Relaxed structures from a DFT study of these cases:
- H2O adsorbed on a full inhibitor layer of bis(dimethylamino)dimethylsilane (bound by SiMe2(NMe2)2 → SiC6H17N2* + ½ H2; 0.7 per nm²) on bare Co(0001)
- the reaction C6H17N2Si* + H2O → SiMe2(NMe2)2 + OH* at a full inhibitor layer of bis(dimethylamino)dimethylsilane (bound by SiMe2(NMe2)2 → SiC6H17N2* + ½ H2; 0.7 per nm²) on bare Co(0001)

They can include metastable forms and reference structures, such as a clean host or a free molecule. Learned potentials proposed many of the starting structures, and made any amorphous part.

A slab (C6Co112H19N2OSi, net moment 199.4 μB), relaxed in r2SCAN+rVV10 with the first 56 atoms held:
141
Lattice="13.0347 0 0 -6.5174 11.2884 0 0 0 27.5" pbc="T T F"
Co 3.724 0.537 6
Co 10.242 0.537 6
Co -0.466 1.344 6
Co 6.052 1.344 6
Co 1.862 2.15 6
Co 8.38 2.15 6
Co 4.19 2.957 6
Co 10.707 2.957 6
Co 0 3.763 6
Co 6.517 3.763 6
Co 2.328 4.569 6
Co 8.845 4.569 6
Co -1.862 5.375 6
Co 4.655 5.375 6
Co 0.465 6.182 6
Co 6.983 6.182 6
Co -3.724 6.988 6
Co 2.793 6.988 6
Co -1.397 7.794 6
Co 5.121 7.794 6
Co 0.931 8.601 6
Co 7.448 8.601 6
Co -3.259 9.407 6
Co 3.259 9.407 6
Co -0.931 10.213 6
Co 5.586 10.213 6
Co -5.121 11.02 6
Co 1.397 11.02 6
Co 5.121 0.269 8.001
Co 11.638 0.269 8.001
Co 0.931 1.075 8.001
Co 7.448 1.075 8.001
Co 3.259 1.881 8.001
Co 9.776 1.881 8.001
Co -0.931 2.688 8.001
Co 5.586 2.688 8.001
Co 1.397 3.494 8.001
Co 7.914 3.494 8.001
Co 3.724 4.3 8.001
Co 10.242 4.3 8.001
Co -0.465 5.107 8.001
Co 6.052 5.107 8.001
Co 1.862 5.913 8.001
Co 8.38 5.913 8.001
Co -2.328 6.719 8.001
Co 4.19 6.719 8.001
Co 0 7.526 8.001
Co 6.517 7.526 8.001
Co -4.19 8.332 8.001
Co 2.328 8.332 8.001
Co -1.862 9.138 8.001
Co 4.655 9.138 8.001
Co 0.466 9.945 8.001
Co 6.983 9.945 8.001
Co -3.724 10.751 8.001
Co 2.793 10.751 8.001
Co 3.735 0.542 10.045
Co 6.055 1.357 10.049
Co 4.202 2.966 10.048
Co 0.467 6.186 10.037
Co 2.805 6.99 10.048
Co 7.453 8.606 10.045
Co 3.265 9.407 10.044
Co -5.115 11.036 10.04
Co 1.401 11.023 10.04
Co 10.265 0.559 10.131
Co -0.487 1.362 10.125
Co 1.869 2.168 10.062
Co 8.411 2.152 10.079
Co 10.708 2.944 10.148
Co 0.007 3.734 10.13
Co 6.525 3.77 10.051
Co 2.317 4.559 10.062
Co 8.86 4.577 10.058
Co -1.85 5.373 10.061
Co 4.664 5.386 10.051
Co 6.989 6.187 10.056
Co -3.718 6.997 10.055
Co -1.39 7.803 10.052
Co 5.133 7.802 10.055
Co 0.938 8.6 10.055
Co -3.253 9.413 10.057
Co -0.926 10.22 10.053
Co 5.581 10.245 10.08
Co 7.408 1.067 11.943
Co 1.868 5.936 11.946
Co 7.019 9.927 11.941
Co 2.774 10.711 11.949
Co 5.12 0.269 11.984
Co 0.961 1.1 11.957
Co 3.292 1.875 11.955
Co 5.584 2.698 11.991
Co 7.9 3.516 11.957
Co 3.75 4.32 11.956
Co 10.229 4.366 12.012
Co -0.44 5.12 12.013
Co 6.057 5.118 11.986
Co 8.371 5.935 11.975
Co 4.194 6.713 11.988
Co -2.316 6.769 11.976
Co 0.016 7.527 11.979
Co 6.523 7.532 11.985
Co -4.175 8.336 11.983
Co 2.328 8.319 11.979
Co -1.852 9.146 11.985
Co 4.653 9.114 11.961
Co 0.455 9.939 11.966
Co -3.708 10.757 11.964
Co 1.439 3.499 12.087
Co 11.703 0.207 12.168
Co 9.686 1.839 12.168
Co -0.994 2.698 12.247
C -1.369 4.189 13.444
H -2.413 4.467 13.794
Si 11.316 1.733 14.22
H 2.545 10.892 14.196
N 12.008 0.041 14.285
H 0.867 1.035 14.322
N 9.496 1.69 14.307
H -0.766 4.43 14.322
H 2.623 3.282 14.373
O 1.718 3.632 14.388
H 1.844 4.594 14.42
H -5.575 10.551 14.416
H 4.008 9.82 14.549
H 7.714 0.632 14.645
C 0.378 0.145 14.738
H 7.802 2.874 14.697
C 8.792 0.488 14.776
H 9.315 3.767 14.789
H 5.645 9.351 14.949
C 8.849 2.814 15.013
C 4.927 10.174 15.006
H 0.428 0.213 15.832
H 8.992 0.292 15.839
C -1.201 2.42 15.902
H -0.138 2.662 15.922
H 8.882 2.654 16.098
H 4.749 10.406 16.065
H -1.75 3.326 16.159
H 11.633 1.674 16.679

A slab (Co112HO, net moment 200.3 μB), relaxed in r2SCAN+rVV10 with the first 56 atoms held:
114
Lattice="13.0347 0 0 -6.5174 11.2884 0 0 0 27.5" pbc="T T F"
Co 3.724 0.537 6
Co 10.242 0.537 6
Co -0.466 1.344 6
Co 6.052 1.344 6
Co 1.862 2.15 6
Co 8.38 2.15 6
Co 4.19 2.957 6
Co 10.707 2.957 6
Co 0 3.763 6
Co 6.517 3.763 6
Co 2.328 4.569 6
Co 8.845 4.569 6
Co -1.862 5.375 6
Co 4.655 5.375 6
Co 0.465 6.182 6
Co 6.983 6.182 6
Co -3.724 6.988 6
Co 2.793 6.988 6
Co -1.397 7.794 6
Co 5.121 7.794 6
Co 0.931 8.601 6
Co 7.448 8.601 6
Co -3.259 9.407 6
Co 3.259 9.407 6
Co -0.931 10.213 6
Co 5.586 10.213 6
Co -5.121 11.02 6
Co 1.397 11.02 6
Co 5.121 0.269 8.001
Co 11.638 0.269 8.001
Co 0.931 1.075 8.001
Co 7.448 1.075 8.001
Co 3.259 1.881 8.001
Co 9.776 1.881 8.001
Co -0.931 2.688 8.001
Co 5.586 2.688 8.001
Co 1.397 3.494 8.001
Co 7.914 3.494 8.001
Co 3.724 4.3 8.001
Co 10.242 4.3 8.001
Co -0.465 5.107 8.001
Co 6.052 5.107 8.001
Co 1.862 5.913 8.001
Co 8.38 5.913 8.001
Co -2.328 6.719 8.001
Co 4.19 6.719 8.001
Co 0 7.526 8.001
Co 6.517 7.526 8.001
Co -4.19 8.332 8.001
Co 2.328 8.332 8.001
Co -1.862 9.138 8.001
Co 4.655 9.138 8.001
Co 0.466 9.945 8.001
Co 6.983 9.945 8.001
Co -3.724 10.751 8.001
Co 2.793 10.751 8.001
Co 3.733 0.542 10.063
Co 10.253 0.548 10.062
Co -0.455 1.352 10.057
Co 6.062 1.351 10.062
Co 1.871 2.156 10.056
Co 8.388 2.16 10.061
Co 4.197 2.962 10.057
Co 10.714 2.965 10.058
Co 0.008 3.781 10.072
Co 6.524 3.771 10.061
Co 2.33 4.584 10.072
Co 8.852 4.58 10.057
Co -1.844 5.385 10.072
Co 4.665 5.383 10.057
Co 0.474 6.19 10.105
Co 6.989 6.191 10.062
Co -3.718 6.996 10.055
Co 2.793 6.992 10.073
Co -1.38 7.797 10.073
Co 5.128 7.805 10.057
Co 0.936 8.6 10.073
Co 7.455 8.609 10.061
Co -3.251 9.413 10.057
Co 3.268 9.417 10.056
Co -0.922 10.222 10.058
Co 5.596 10.223 10.061
Co -5.111 11.026 10.062
Co 1.408 11.028 10.057
Co 5.128 0.275 11.988
Co 11.644 0.271 11.985
Co 0.931 1.072 11.986
Co 7.456 1.086 11.985
Co 3.274 1.883 11.986
Co 9.78 1.887 11.986
Co -0.93 2.684 11.978
Co 5.595 2.689 11.986
Co 1.416 3.459 11.973
Co 7.915 3.498 11.986
Co 3.739 4.3 11.978
Co 10.238 4.301 11.979
Co 6.058 5.111 11.987
Co 8.377 5.911 11.986
Co -2.364 6.732 11.974
Co 4.206 6.726 11.978
Co 6.526 7.534 11.986
Co -4.188 8.347 11.985
Co 2.362 8.37 11.975
Co 4.672 9.143 11.985
Co -1.861 9.152 11.978
Co 0.473 9.961 11.979
Co 6.989 9.95 11.987
Co -3.72 10.758 11.987
Co 2.798 10.767 11.985
Co -0.502 5.062 12.067
Co 1.933 5.907 12.068
Co -0.014 7.594 12.068
O 0.471 6.186 13.381
H 0.467 6.183 14.342
